Relaxed structures: amorphous SiO2/HfO2 with an oxide layer of 50% Te and 50% V

Each slab has the added oxide between SiO2 below and HfO2 above. Learned potentials melted, quenched and relaxed it. DFT then relaxed only its middle, for up to 12 steps.

A slab (Hf24O114Si24Te4V4), relaxed in r2SCAN:
170
Lattice="10.5 0 0 0 10.5 0 0 0 30" pbc="T T F"
O 4.682 3.587 5.243
O 3.889 1.062 5.327
O 5.248 6.187 5.32
O 7.399 4.626 5.355
O 4.439 8.883 5.417
O 2.062 2.992 5.68
Si 5.783 4.693 5.738
O 0.279 1.008 5.759
O 9.86 3.636 5.931
Si 3.622 2.554 5.966
O 8.658 9.953 6.016
O 9.553 6.292 6.089
Si 5.192 7.603 6.115
Si 4.602 10.347 6.124
O 6.201 0.14 6.292
Si 0.587 2.57 6.252
Si 8.778 4.847 6.255
O 6.732 8.081 6.392
O 0.325 8.695 6.526
Si 10.162 10.208 6.557
Si 7.301 9.563 6.794
Si 10.303 7.266 7.18
O 5.727 4.439 7.331
O 4.367 7.405 7.485
O 3.867 2.398 7.586
O 4.069 10.345 7.669
O 8.222 4.952 7.802
O 1.017 6.368 7.796
O 0.714 2.523 7.867
O 10.142 0.188 8.111
O 9.318 7.638 8.425
O 7.586 9.566 8.397
Si 6.739 4.906 8.488
Si 4.22 1.172 8.611
Si 10.347 1.604 8.878
O 3.289 5.72 8.876
O 8.868 2.281 8.981
Si 4.479 6.776 8.959
O 6.019 6.237 9.071
Si 1.704 5.753 9.183
O 5.64 1.286 9.377
Si 8.441 8.617 9.388
O 6.873 3.879 9.697
O 3.124 0.962 9.797
O 1.616 4.346 10
O 4.152 7.877 10.086
Si 8.15 3.05 10.202
O 1.181 6.877 10.257
O 0.389 1.655 10.383
O 9.387 9.467 10.381
O 7.415 8.003 10.519
O 1.425 9.7 10.722
O 9.202 4.068 10.916
Si 6.041 1.297 10.987
Si 2.676 0.146 11.122
O 4.538 4.995 11.138
O 7.517 1.964 11.216
Te 3.401 3.634 11.239
Si 0.018 9.46 11.503
O 6.3 10.25 11.466
O 4.871 2.115 11.735
Si 3.95 8.071 11.671
Si 6.72 8.733 11.794
Si 1.16 6.887 11.863
O 3.686 9.663 11.878
Si 0.553 1.558 11.989
O 2.136 1.242 12.216
Si 9.935 4.288 12.329
O 2.73 7.183 12.31
O 5.427 7.871 12.342
O 0.188 8.097 12.347
O 0.45 5.541 12.443
O 10.244 0.243 12.483
O 0.211 2.919 12.752
O 7.749 8.702 13.102
O 2.841 4.372 13.266
O 8.721 4.431 13.414
V 3.114 5.189 14.68
O 4.809 5.635 14.886
O 8.546 6.723 14.893
Te 7.298 8.116 14.867
O 2.125 6.522 15.006
V 8.58 4.932 15.079
O 8.487 9.237 15.755
O 7.114 4.372 15.851
O 9.878 4.463 15.863
O 2.794 4.034 15.985
O 2.304 8.993 16.12
Te 1.98 2.316 16.308
V 2.131 7.511 16.644
Te 5.506 5.243 16.716
O 6.646 6.705 17.014
O 3.524 1.686 17.094
O 0.494 7.14 17.1
O 10.203 0.398 17.222
O 3.699 6.689 17.22
O 7.5 0.697 17.312
V 8.734 10.089 17.365
O 1.174 2.837 17.891
O 8.544 8.531 18.5
O 2.103 8.132 18.804
O 5.538 2.801 18.919
O 5.463 0.27 19.049
O 8.853 2.833 18.956
O 5.465 5.529 19
O 8.961 5.806 19.022
O 1.959 0.547 19.102
Hf 3.871 1.476 19.123
O 1.928 5.582 19.069
Hf 0.291 6.799 19.081
O 5.406 8.045 19.069
O 8.912 0.347 19.236
Hf 0.085 1.555 19.169
Hf 7.149 6.94 19.169
Hf 7.173 1.628 19.331
Hf 3.715 6.904 19.329
O 3.498 3.079 20.329
Hf 8.921 4.268 20.44
O 0.132 8.318 20.424
O 0.318 3.074 20.507
Hf 5.448 4.163 20.493
Hf 1.945 9.529 20.453
Hf 1.906 4.302 20.588
Hf 5.425 9.426 20.556
Hf 8.908 9.398 20.583
O 7.188 3.082 20.814
O 3.622 8.337 20.814
O 7.25 8.257 20.759
O 3.722 0.345 20.947
O 7.166 5.59 20.88
O 0.198 0.323 20.969
O 7.148 0.335 20.992
O 0.164 5.589 20.967
O 3.729 5.569 20.979
O 1.932 4.438 22.633
O 5.431 4.438 22.632
O 8.926 4.44 22.635
O 1.942 9.688 22.629
O 5.443 9.688 22.634
O 8.937 9.69 22.63
O 1.934 1.717 22.823
O 5.436 1.716 22.83
O 8.934 1.72 22.826
O 1.936 6.967 22.827
O 5.438 6.967 22.829
O 8.937 6.967 22.828
Hf 0.184 0.605 23.108
Hf 3.685 0.603 23.113
Hf 7.186 0.603 23.116
Hf 0.184 5.854 23.116
Hf 3.685 5.854 23.114
Hf 7.185 5.852 23.117
Hf 1.932 3.189 24.216
Hf 5.432 3.191 24.218
Hf 8.932 3.19 24.22
Hf 1.938 8.441 24.215
Hf 5.44 8.441 24.219
Hf 8.939 8.441 24.216
O 0.184 2.042 24.64
O 3.68 2.046 24.639
O 7.184 2.043 24.644
O 0.177 4.485 24.589
O 3.681 4.488 24.59
O 7.175 4.485 24.593
O 0.189 7.295 24.643
O 3.687 7.297 24.639
O 7.189 7.293 24.644
O 0.188 9.736 24.582
O 3.69 9.739 24.59
O 7.191 9.737 24.592

A slab (Hf24O114Si24Te4V4), relaxed in r2SCAN:
170
Lattice="10.5 0 0 0 10.5 0 0 0 30" pbc="T T F"
O 6.951 3.549 5.231
O 6.337 0.711 5.301
O 4.456 2.57 5.602
O 8.089 6.135 5.557
O 9.718 8.455 5.614
Si 6.037 2.273 5.743
O 7.079 8.586 5.783
O 1.895 8.942 5.765
O 0.237 0.528 5.908
Si 8.378 7.651 6.149
O 2.039 2.406 6.238
Si 7.242 4.876 6.204
Si 0.393 9.435 6.207
Si 6.135 9.835 6.223
O 3.613 6.975 6.293
O 4.548 9.423 6.273
O 5.799 5.492 6.597
Si 3.227 8.515 6.62
O 9.952 2.892 6.729
Si 0.662 1.818 6.814
Si 3.451 2.865 6.858
O 3.433 4.455 7.14
Si 4.321 5.8 7.163
O 6.229 2.314 7.34
O 8.01 4.345 7.548
O 8.595 7.397 7.736
O 6.647 10.227 7.72
O 0.296 9.447 7.82
Si 8.977 3.139 8.012
O 2.76 8.645 8.194
Si 6.831 1.205 8.341
O 3.767 2.085 8.275
O 0.946 1.65 8.425
O 8.358 1.677 8.443
O 4.397 6.359 8.66
Si 1.286 8.733 8.882
O 0.512 7.299 9.059
Si 9.361 7.26 9.165
O 9.889 3.527 9.303
Si 0.688 2.624 9.677
Si 3.512 2.875 9.716
O 6.164 1.443 9.789
O 2.017 3.545 9.76
O 8.985 5.865 9.833
O 4.63 4.031 9.884
Si 4.734 5.646 10.077
O 8.833 8.443 10.114
O 1.589 9.364 10.349
O 6.236 6.045 10.51
Te 7.734 4.801 10.822
O 0.429 1.696 10.941
O 3.466 1.927 11.008
O 3.615 6.076 11.184
O 6.948 9.938 11.156
Si 6.662 1.008 11.267
Si 8.284 9.071 11.495
O 7.938 1.871 11.771
Si 2.228 9.434 11.842
O 9.466 10.103 11.91
O 3.688 10.101 12.004
Si 0.015 0.787 12.203
Si 3.97 1.166 12.336
O 5.559 1.351 12.382
O 8.286 5.223 12.48
O 2.325 7.971 12.553
O 7.86 8.015 12.646
O 1.311 10.458 12.708
O 5.271 7.349 12.889
Te 3.623 6.614 13.024
O 9.96 1.837 13.307
Si 8.34 1.909 13.383
O 3.379 1.73 13.745
O 7.486 3.134 13.965
O 7.874 0.515 14.081
V 6.879 7.695 14.172
O 4.857 3.915 14.388
O 5.861 8.771 14.901
Si 4.073 2.541 15
Si 6.284 3.297 15.002
O 6.712 6.229 14.987
O 8.365 8.352 15.141
O 5.542 1.882 15.4
V 8.437 10.057 15.463
O 3.119 8.045 15.601
Te 1.35 9.045 15.569
O 9.368 2.98 15.726
O 10.036 10.345 15.803
O 3.216 2.861 16.285
O 6.734 4.1 16.335
O 0.438 7.667 16.444
O 7.485 0.019 16.763
Te 4.566 8.787 16.79
V 6.407 5.82 16.886
O 5.034 6.887 16.865
O 2.077 10.116 16.906
V 9.816 3.225 17.234
O 7.683 6.772 17.243
O 0.947 3.581 17.341
Hf 9.611 7.055 17.872
O 8.953 4.617 18.056
Hf 2.717 3.022 18.249
O 9.099 1.991 18.359
O 3.548 8.415 18.425
O 8.97 8.892 18.441
O 3.766 1.221 18.463
O 6.128 5.008 18.544
O 0.611 5.822 18.497
O 6.037 8.941 18.473
O 3.269 5.064 18.64
Hf 7.51 10.328 18.815
O 1.292 1.563 18.87
O 6.498 1.663 18.853
O 1.022 8.53 18.977
Hf 2.283 10.3 19.011
Hf 7.474 3.417 19.079
Hf 2.277 6.796 19.099
O 9.235 6.895 19.928
O 3.863 3.181 20.089
Hf 4.902 1.429 20.175
Hf 10.288 1.763 20.225
Hf 4.826 5.082 20.21
O 8.969 0.102 20.284
Hf 10.25 5.101 20.267
Hf 5.076 8.46 20.251
Hf 10.026 8.84 20.291
O 3.748 10.176 20.432
O 8.943 3.451 20.453
O 3.759 6.845 20.462
O 0.992 3.463 20.644
O 6.287 3.504 20.699
O 6.224 6.842 20.71
O 6.329 10.251 20.652
O 0.973 10.393 20.703
O 1.168 6.629 20.788
O 10.37 1.61 22.347
O 10.37 5.111 22.348
O 10.371 8.609 22.349
O 5.119 1.61 22.353
O 5.12 5.11 22.354
O 5.121 8.609 22.353
O 2.398 1.605 22.549
O 7.646 1.605 22.549
O 2.398 5.105 22.547
O 7.647 5.106 22.548
O 2.399 8.605 22.545
O 7.648 8.604 22.549
Hf 1.285 3.355 22.832
Hf 6.534 3.355 22.837
Hf 1.285 6.855 22.831
Hf 6.534 6.855 22.837
Hf 1.286 10.355 22.832
Hf 6.535 10.354 22.838
Hf 3.871 1.604 23.938
Hf 9.123 1.604 23.933
Hf 3.87 5.104 23.937
Hf 9.122 5.105 23.934
Hf 3.87 8.603 23.936
Hf 9.123 8.603 23.935
O 5.166 3.357 24.311
O 10.418 3.356 24.304
O 5.166 6.858 24.311
O 10.418 6.858 24.306
O 5.166 10.357 24.31
O 10.418 10.359 24.305
O 2.725 3.356 24.36
O 7.978 3.355 24.36
O 2.725 6.855 24.359
O 7.977 6.854 24.362
O 2.726 10.355 24.36
O 7.978 10.354 24.361

A slab (Hf24O114Si24Te4V4), relaxed in r2SCAN:
170
Lattice="10.5 0 0 0 10.5 0 0 0 30" pbc="T T F"
O 7.549 8.555 5.141
O 9.002 6.321 5.322
O 10.416 8.448 5.277
O 5.518 10.246 5.485
O 6.22 2.295 5.672
Si 8.935 7.883 5.682
O 3.552 1.296 5.782
O 8.865 1.651 5.865
O 2.024 6.709 5.934
O 2.268 9.375 5.894
O 0.997 1.225 6.011
O 8.237 4.099 6.132
O 0.493 4.634 6.08
Si 5.123 1.172 6.162
Si 1.264 8.144 6.181
Si 6.49 9.203 6.22
Si 2.34 0.419 6.416
Si 7.66 2.62 6.384
Si 9.44 5.14 6.35
Si 10.136 1.412 6.835
Si 1.809 5.321 6.801
O 3.163 4.462 7.103
O 5.609 8.139 7.075
O 8.773 8.165 7.29
O 7.305 10.165 7.268
O 9.89 0.076 7.714
O 0.75 8.021 7.73
O 5.156 1.197 7.8
O 9.471 5.821 7.828
O 10.246 2.674 7.864
O 2.434 0.303 8.026
O 7.465 2.416 7.988
Si 8.641 9.618 7.992
O 1.423 5.681 8.354
O 5.323 3.706 8.5
Si 4.047 4.688 8.495
O 4.529 6.225 8.507
Si 0.167 6.698 8.527
Si 5.025 7.752 8.551
Si 6.013 2.256 8.697
O 3.753 8.69 8.967
Si 2.839 9.988 9.357
Si 10.304 2.825 9.46
O 6.257 7.841 9.617
O 8.429 9.433 9.562
O 1.34 2.554 9.928
O 3.298 4.328 9.883
O 10.311 7.135 10.002
O 9.91 4.278 10.103
O 6.196 1.777 10.222
O 9.311 1.776 10.188
O 1.476 9.69 10.22
O 3.739 0.428 10.318
Si 7.332 8.677 10.489
Si 2.335 3.475 10.839
O 6.509 9.793 11.279
Si 9.811 7.356 11.514
O 8.246 7.803 11.506
Si 6.383 0.872 11.568
Si 10.317 4.465 11.689
Si 9.283 1.668 11.815
O 3.102 2.481 11.841
O 1.436 4.472 11.751
Si 1.013 9.9 11.784
Si 3.547 0.929 11.855
O 10.359 0.497 12.139
O 0.323 8.452 12.192
O 7.765 1.345 12.291
O 9.832 5.902 12.26
O 9.719 3.132 12.432
O 5.046 0.958 12.495
O 2.396 10.448 12.506
O 0.791 9.527 14.965
Te 0.178 7.717 15.337
O 1.934 1.804 15.595
O 2.117 7.319 15.55
O 9.745 1.238 15.752
V 0.734 0.549 15.899
O 0.329 3.88 16.242
O 3.378 3.94 16.185
O 8.412 5.496 16.425
O 9.352 8.429 16.624
V 2.043 3.23 16.703
Te 5.858 6.056 16.735
O 0.328 6.566 16.92
Te 9.13 3.815 17.021
V 2.324 6.706 17.236
O 4.119 6.672 17.181
O 0.949 0.208 17.514
O 6.809 7.496 17.538
Te 8.288 0.211 17.674
Hf 8.957 6.884 17.93
O 6.737 1.195 18.047
O 2.008 5.156 18.049
O 6.134 4.787 18.056
O 2.113 2.458 18.239
O 2.082 7.969 18.276
O 9.398 1.417 18.633
O 9.608 4.817 18.562
O 7.984 9.505 19.186
Hf 0.94 1.157 19.443
O 10.259 6.915 19.628
O 7.711 6.555 19.684
O 7.531 3.197 19.844
Hf 0.944 4.945 19.808
O 5.153 6.681 19.849
O 10.437 9.873 19.833
O 2.407 10.207 19.841
O 5.359 10.106 19.869
Hf 6.286 1.553 20.009
O 4.912 3.112 20.026
Hf 6.412 8.308 20.001
O 0.246 3.039 20.052
Hf 6.37 4.877 20.151
Hf 1.325 8.412 20.201
O 2.127 6.462 20.476
O 2.622 4.127 20.997
O 7.841 1.168 21.23
O 2.749 1.649 21.249
Hf 9.072 3.029 21.241
Hf 9.012 6.611 21.336
Hf 9.093 10.051 21.296
Hf 3.852 10.198 21.265
V 3.76 3.009 21.427
Hf 3.864 6.713 21.381
O 7.829 8.378 21.468
O 7.872 4.889 21.58
O 2.749 8.5 21.635
O 10.327 1.254 21.729
O 10.393 4.983 21.658
O 5.194 8.371 21.746
O 5.153 1.361 21.814
O 5.058 4.937 21.795
O 10.416 8.301 21.811
O 3.978 3.117 23.423
O 9.23 3.121 23.413
O 3.979 6.614 23.422
O 9.23 6.613 23.412
O 3.983 10.114 23.421
O 9.233 10.113 23.412
O 1.258 3.109 23.614
O 6.505 3.113 23.618
O 1.258 6.609 23.617
O 6.507 6.612 23.618
O 1.26 10.11 23.611
O 6.507 10.112 23.613
Hf 0.148 1.358 23.896
Hf 5.395 1.361 23.906
Hf 0.144 4.859 23.899
Hf 5.393 4.863 23.908
Hf 0.147 8.358 23.897
Hf 5.396 8.362 23.906
Hf 2.728 3.108 25.007
Hf 7.982 3.112 25
Hf 2.73 6.608 25.007
Hf 7.983 6.61 25.001
Hf 2.73 10.108 25.004
Hf 7.984 10.11 24.998
O 1.583 1.357 25.428
O 4.026 1.362 25.378
O 6.838 1.361 25.428
O 9.277 1.364 25.366
O 1.582 4.857 25.43
O 4.023 4.863 25.381
O 6.836 4.862 25.431
O 9.276 4.864 25.374
O 1.583 8.36 25.428
O 4.025 8.361 25.377
O 6.837 8.363 25.429
O 9.278 8.361 25.369

A slab (Hf24O114Si24Te4V4), relaxed in r2SCAN:
170
Lattice="10.5 0 0 0 10.5 0 0 0 30" pbc="T T F"
O 5.884 4.93 5.215
O 6.747 2.186 5.301
O 7.482 9.965 5.367
O 4.007 6.961 5.5
O 6.456 7.503 5.513
O 4.28 2.982 5.664
O 2.08 8.963 5.708
O 2.395 1.121 5.783
O 1.597 6.34 5.837
Si 5.82 3.424 5.871
O 1.711 3.65 5.867
Si 5.43 6.338 5.943
Si 7.099 0.85 6.168
Si 2.645 7.499 6.189
O 8.898 7.745 6.226
Si 7.484 8.54 6.179
Si 2.865 2.581 6.304
O 9.919 5.189 6.287
Si 1.023 4.974 6.478
Si 1.762 10.338 6.538
O 0.201 0.15 6.867
O 5.765 0.5 7.067
Si 9.241 6.435 7.116
O 8.332 1.097 7.188
O 6.34 3.605 7.412
O 5.428 6.012 7.558
O 7.07 8.876 7.727
O 7.943 5.783 7.807
O 2.886 7.628 7.794
O 3.097 2.569 7.904
Si 9.657 0.679 7.998
O 2.472 10.2 7.982
O 1.308 4.886 8.08
Si 6.574 5.019 8.195
O 10.321 6.966 8.237
Si 6.027 9.979 8.318
Si 3.154 8.936 8.716
O 10.076 2.051 8.792
O 4.735 9.194 8.846
Si 0.542 5.832 9.134
O 9.437 9.984 9.066
O 6.68 0.339 9.498
Si 3.17 2.521 9.517
O 6.624 4.781 9.767
O 9.921 5.021 9.953
O 1.7 2.788 10.113
O 3.749 1.151 10.248
O 4.014 3.748 10.177
O 1.502 6.545 10.173
O 2.514 8.856 10.201
Si 0.273 2.112 10.283
Si 9.751 10.003 10.66
O 0.404 0.617 10.878
Si 7.035 0.859 10.971
O 7.215 2.477 10.962
Si 1.452 7.943 10.997
O 10.45 8.603 11.094
Si 6.91 4.067 11.187
O 8.382 0.019 11.418
O 10.002 2.935 11.432
Si 9.75 4.53 11.484
Si 4.177 0.979 11.843
Si 4.089 3.935 11.81
O 5.764 0.581 11.934
O 8.205 4.728 11.914
O 5.621 4.367 12.118
O 2.986 4.965 12.361
O 3.89 2.461 12.484
O 0.298 5.269 12.451
O 1.9 7.433 12.457
O 3.424 10.379 12.761
Si 1.747 5.871 12.901
O 6.537 6.968 14.301
O 1.715 5.912 14.498
O 1.624 10.423 14.742
O 4.098 8.484 14.82
Te 3.503 10.27 14.757
O 4.35 5.821 15.357
Te 8.006 2.76 15.524
V 5.574 7.438 15.467
O 6.663 4.015 15.568
O 6.936 1.184 15.866
V 2.706 5.638 15.937
O 6.59 8.9 16.039
Te 8.46 8.513 16.072
O 1.85 2.095 16.576
O 0.766 4.666 16.573
O 3.256 4.149 16.738
Te 1.063 0.396 16.782
O 6.058 6.575 16.928
O 2.61 9.815 16.923
Hf 5.327 4.699 17.024
O 8.679 6.939 17.035
O 2.621 6.742 17.119
O 8.655 2.922 17.221
V 5.958 1.142 17.415
O 8.849 9.72 17.427
O 5.278 2.639 17.485
V 1.51 3.651 17.589
O 4.739 0.079 17.704
O 0.396 2.971 18.711
O 1.467 0.54 18.758
O 6.999 4.594 18.77
O 4.561 5.16 18.801
O 6.859 1.076 18.907
O 1.994 4.799 18.955
Hf 8.108 6.46 18.974
O 4.33 8.097 18.997
O 7.03 8.271 19.041
O 1.835 8.169 19.073
Hf 3.139 9.756 19.058
O 9.272 1.164 19.312
Hf 8.595 3.11 19.356
Hf 3.108 6.496 19.38
Hf 8.479 9.783 19.512
O 9.479 5.046 19.559
O 9.463 7.852 19.648
O 4.639 10.157 20.427
Hf 0.492 1.26 20.514
O 4.668 2.927 20.516
Hf 5.668 4.683 20.488
Hf 5.7 8.207 20.521
Hf 0.722 4.412 20.556
Hf 0.637 8.316 20.635
Hf 5.733 1.334 20.67
O 7.195 2.956 20.928
O 4.487 6.431 20.925
O 7.088 6.395 20.863
O 9.968 9.961 20.898
O 1.871 2.823 21.04
O 9.835 2.94 20.989
O 1.643 6.382 20.976
O 2.01 9.926 20.972
O 7.131 9.927 21.046
O 0.757 1.176 22.667
O 6.008 1.173 22.669
O 0.753 4.663 22.677
O 6.004 4.663 22.671
O 0.755 8.162 22.667
O 6.006 8.163 22.665
O 3.281 1.166 22.858
O 8.531 1.169 22.865
O 3.278 4.662 22.871
O 8.529 4.666 22.874
O 3.277 8.16 22.855
O 8.528 8.167 22.862
Hf 2.166 9.914 23.144
Hf 2.161 2.913 23.157
Hf 7.413 2.917 23.159
Hf 2.161 6.41 23.156
Hf 7.413 6.415 23.154
Hf 7.416 9.918 23.152
Hf 4.747 1.163 24.248
Hf 4.746 8.16 24.244
Hf 9.997 8.166 24.249
Hf 10.001 1.167 24.252
Hf 4.749 4.661 24.254
Hf 9.997 4.665 24.26
O 0.789 2.913 24.631
O 6.037 2.915 24.628
O 0.788 6.418 24.628
O 6.037 6.415 24.62
O 0.789 9.918 24.611
O 6.037 9.914 24.616
O 3.598 2.909 24.683
O 8.849 2.916 24.688
O 3.599 6.416 24.68
O 8.848 6.421 24.682
O 3.598 9.911 24.669
O 8.85 9.916 24.68

A slab (Hf24O114Si24Te4V4), relaxed in r2SCAN:
170
Lattice="10.5 0 0 0 10.5 0 0 0 30" pbc="T T F"
O 0.84 8.941 5.226
O 9.098 7.178 5.468
O 5.346 7.885 5.545
O 3.725 9.862 5.489
O 8.989 4.465 5.73
O 6.382 10.398 5.679
O 1.665 0.791 5.792
O 8.192 1.866 5.885
O 4.191 5.452 5.921
O 6.791 5.821 5.945
Si 2.143 9.735 5.93
O 2.261 3.598 5.957
Si 9.937 8.491 6.004
Si 5.168 9.394 6.112
O 8.937 9.77 6.094
Si 8.383 5.905 6.215
Si 5.375 6.476 6.343
Si 7.77 0.373 6.393
Si 1.586 2.216 6.554
Si 9.028 3.075 6.582
Si 2.922 4.879 6.748
O 0.037 2.566 6.76
O 1.899 6.135 6.987
O 2.336 8.826 7.291
O 10.449 7.977 7.459
O 5.347 9.317 7.741
O 8.534 5.994 7.84
Si 1.474 7.513 7.767
O 2.355 1.893 7.941
O 5.153 6.781 7.94
O 7.542 0.557 7.989
O 8.458 3.424 8.08
O 3.437 4.273 8.179
Si 5.214 8.133 8.855
Si 2.932 2.97 8.994
Si 8.52 4.809 8.95
O 1.464 7.006 9.298
Si 8.081 1.092 9.487
O 9.977 4.61 9.589
O 9.48 1.989 9.734
O 3.834 8.379 9.661
O 1.592 3.126 9.947
O 7.273 5.023 9.899
O 4.174 2.494 9.95
O 6.348 8.134 10.027
O 6.74 1.738 10.151
Si 10.488 3.192 10.238
O 8.508 10.314 10.409
O 10.445 8.628 10.555
Si 0.898 7.347 10.773
Si 5.457 2.326 10.959
O 2.9 10.342 11.147
Si 3.374 8.786 11.166
Si 9.795 9.882 11.289
O 0.39 0.574 11.497
Si 6.861 4.99 11.466
O 0.101 6.205 11.548
O 5.917 3.71 11.648
O 2.202 7.778 11.627
Si 6.051 7.829 11.614
O 10.317 3.516 11.817
O 5.908 6.24 11.794
O 4.685 8.554 12.098
O 4.992 1.438 12.266
O 8.249 5.053 12.279
Si 9.89 4.997 12.369
Te 1.948 0.773 12.568
O 7.185 8.271 12.63
O 9.422 9.47 12.799
O 7.198 0.276 13.377
Si 7.982 9.37 13.502
O 2.355 9.75 13.605
O 1.757 3.482 13.878
O 10.3 5.183 13.891
Te 5.55 1.016 14.108
O 6.527 2.599 14.389
O 0.456 0.601 14.581
O 9.795 2.861 14.827
O 5.947 5.127 14.78
O 3.345 5.483 14.756
O 3.925 2.369 14.92
V 2.843 3.777 14.989
O 8.182 8.908 15.029
O 8.626 6.271 15.182
Te 4.83 6.565 15.331
V 9.559 4.472 15.366
Si 6.471 3.775 15.548
Te 1.345 9.703 15.481
O 8.248 0.966 15.998
V 9.769 1.416 15.981
O 7.937 4.048 16.108
V 8.262 7.522 16.134
O 2.74 0.144 16.174
O 2.362 3.477 16.64
O 0.05 4.782 16.626
O 6.624 7.205 16.61
O 5.233 0.528 16.762
O 5.475 3.455 16.783
O 0.15 10.406 16.891
Hf 3.598 1.762 17.073
O 4.344 6.41 17.118
O 10.062 2.346 17.369
O 9.446 7.557 17.376
O 1.982 1.719 18.367
Hf 0.871 3.562 18.531
O 1.836 5.515 18.468
Hf 5.758 0.199 18.6
O 7.232 1.769 18.605
O 7.097 5.352 18.56
O 1.345 8.726 18.631
Hf 6.035 3.474 18.748
Hf 5.661 6.831 18.676
O 6.615 8.752 18.693
O 4.648 2.028 18.835
Hf 0.383 6.902 18.806
Hf 0.608 0.364 18.921
O 9.926 4.942 19.227
O 4.08 9.956 19.226
O 4.747 4.842 19.465
O 9.233 10.258 19.587
O 10.238 2.133 19.766
O 4.067 7.261 19.826
O 9.351 7.283 20.09
Hf 2.78 8.84 20.114
Hf 8.39 1.627 20.195
Hf 2.956 5.404 20.162
Hf 8.28 5.438 20.174
Hf 7.983 8.795 20.177
O 1.778 3.797 20.426
O 7.315 3.542 20.521
O 6.91 0.079 20.635
O 1.585 7.01 20.614
O 6.853 6.992 20.599
O 1.531 10.396 20.637
O 2.871 1.803 22.281
O 8.12 1.815 22.272
O 2.873 5.309 22.279
O 8.123 5.301 22.272
O 2.869 8.806 22.28
O 8.117 8.802 22.271
O 0.346 1.808 22.467
O 5.593 1.808 22.467
O 0.348 5.308 22.471
O 5.596 5.306 22.465
O 0.343 8.808 22.466
O 5.592 8.808 22.468
Hf 1.463 0.057 22.762
Hf 6.709 0.057 22.755
Hf 1.465 3.557 22.763
Hf 6.716 3.557 22.758
Hf 1.465 7.058 22.765
Hf 6.712 7.057 22.754
Hf 4.131 1.805 23.863
Hf 9.378 1.807 23.856
Hf 4.133 5.305 23.861
Hf 9.378 5.304 23.858
Hf 4.128 8.805 23.863
Hf 9.376 8.805 23.855
O 2.837 0.056 24.234
O 8.086 0.058 24.22
O 2.842 3.558 24.233
O 8.089 3.559 24.233
O 2.839 7.058 24.236
O 8.087 7.054 24.224
O 0.026 0.057 24.284
O 5.279 0.057 24.287
O 0.03 3.555 24.286
O 5.284 3.556 24.285
O 0.028 7.058 24.288
O 5.282 7.055 24.284
